Relaxed structures: AlOCl on CdPSe3

In the stack, the two sheets are strained by up to about 3% to share a cell.

The stack (Al26Cd8Cl26O26P8Se24), relaxed in r2SCAN+rVV10:
118
Lattice="11.286 0 0 0.011 13.0494 0 0 0 26.0228" pbc="T T F"
Se 7.49 2.092 6.999
Se 0.091 2.184 6.998
Se 3.712 2.246 6.998
Se 1.848 5.355 6.999
Se 5.737 5.447 6.999
Se 9.359 5.509 6.998
Se 7.495 8.617 7
Se 0.097 8.708 6.999
Se 3.718 8.772 6.999
Se 1.854 11.879 7
Se 5.742 11.971 6.999
Se 9.364 12.034 6.999
P 7.524 0 7.643
P 1.884 3.263 7.642
P 7.53 6.525 7.643
P 1.889 9.787 7.644
Cd 3.762 0 8.716
Cd 9.408 3.262 8.714
Cd 3.767 6.525 8.717
Cd 9.414 9.787 8.715
Cd 0 0 8.832
Cd 5.646 3.262 8.831
Cd 0.005 6.525 8.832
Cd 5.651 9.787 8.833
P 7.524 -0.001 9.905
P 1.884 3.262 9.901
P 7.531 6.524 9.905
P 1.888 9.787 9.907
Se 5.693 1.021 10.54
Se 1.915 1.168 10.538
Se 0.055 4.274 10.546
Se 3.68 4.343 10.535
Se 7.566 4.432 10.55
Se 1.928 7.692 10.546
Se 3.681 10.868 10.55
Se 9.315 1.079 10.55
Se 5.704 7.542 10.552
Se 9.325 7.601 10.552
Se 0.056 10.801 10.553
Se 7.568 10.958 10.557
Cl 5.953 0.165 14.039
Cl 2.486 1.174 14.042
Cl 10.297 2.18 14.031
Cl 6.823 3.178 14.031
Cl 3.349 4.183 14.044
Cl 11.165 5.193 14.037
Cl 7.694 6.194 14.03
Cl 4.219 7.195 14.031
Cl 0.747 8.203 14.034
Cl 8.564 9.206 14.03
Cl 5.096 10.205 14.031
Cl 1.622 11.214 14.032
Cl 9.437 12.215 14.028
Al 9.86 0.671 15.705
Al 6.388 1.676 15.706
Al 2.917 2.679 15.709
Al 10.731 3.683 15.706
Al 7.259 4.688 15.705
Al 3.787 5.692 15.707
Al 0.315 6.695 15.706
Al 8.13 7.7 15.705
Al 4.658 8.703 15.705
Al 1.186 9.706 15.705
Al 9 10.71 15.704
Al 5.529 11.712 15.706
Al 2.057 12.718 15.707
O 0.31 0.17 16.142
O 8.124 1.175 16.141
O 4.653 2.177 16.142
O 1.181 3.181 16.142
O 8.995 4.186 16.142
O 5.523 5.189 16.141
O 2.051 6.194 16.141
O 9.865 7.197 16.143
O 6.393 8.2 16.14
O 2.922 9.204 16.141
O 10.736 10.208 16.141
O 7.265 11.212 16.142
O 3.793 12.215 16.143
O 5.953 0.17 16.915
O 2.482 1.174 16.916
O 10.295 2.177 16.913
O 6.824 3.182 16.913
O 3.352 4.185 16.916
O 11.166 5.188 16.915
O 7.694 6.194 16.913
O 4.222 7.197 16.913
O 0.751 8.201 16.914
O 8.565 9.203 16.913
O 5.093 10.207 16.913
O 1.621 11.212 16.913
O 9.435 12.215 16.912
Al 4.217 0.672 17.35
Al 0.745 1.676 17.349
Al 5.958 6.695 17.35
Al 6.83 9.707 17.35
Al 8.56 2.679 17.35
Al 5.088 3.683 17.351
Al 1.616 4.688 17.35
Al 9.431 5.691 17.351
Al 2.487 7.7 17.35
Al 10.301 8.702 17.35
Al 3.357 10.71 17.351
Al 11.171 11.713 17.35
Al 7.699 12.718 17.35
Cl 0.31 0.17 19.021
Cl 8.125 1.174 19.022
Cl 4.652 2.177 19.022
Cl 1.181 3.181 19.022
Cl 8.994 4.185 19.022
Cl 5.523 5.189 19.022
Cl 2.052 6.193 19.021
Cl 9.866 7.196 19.023
Cl 6.394 8.2 19.021
Cl 2.922 9.205 19.022
Cl 10.737 10.208 19.021
Cl 7.265 11.212 19.023
Cl 3.794 12.216 19.023
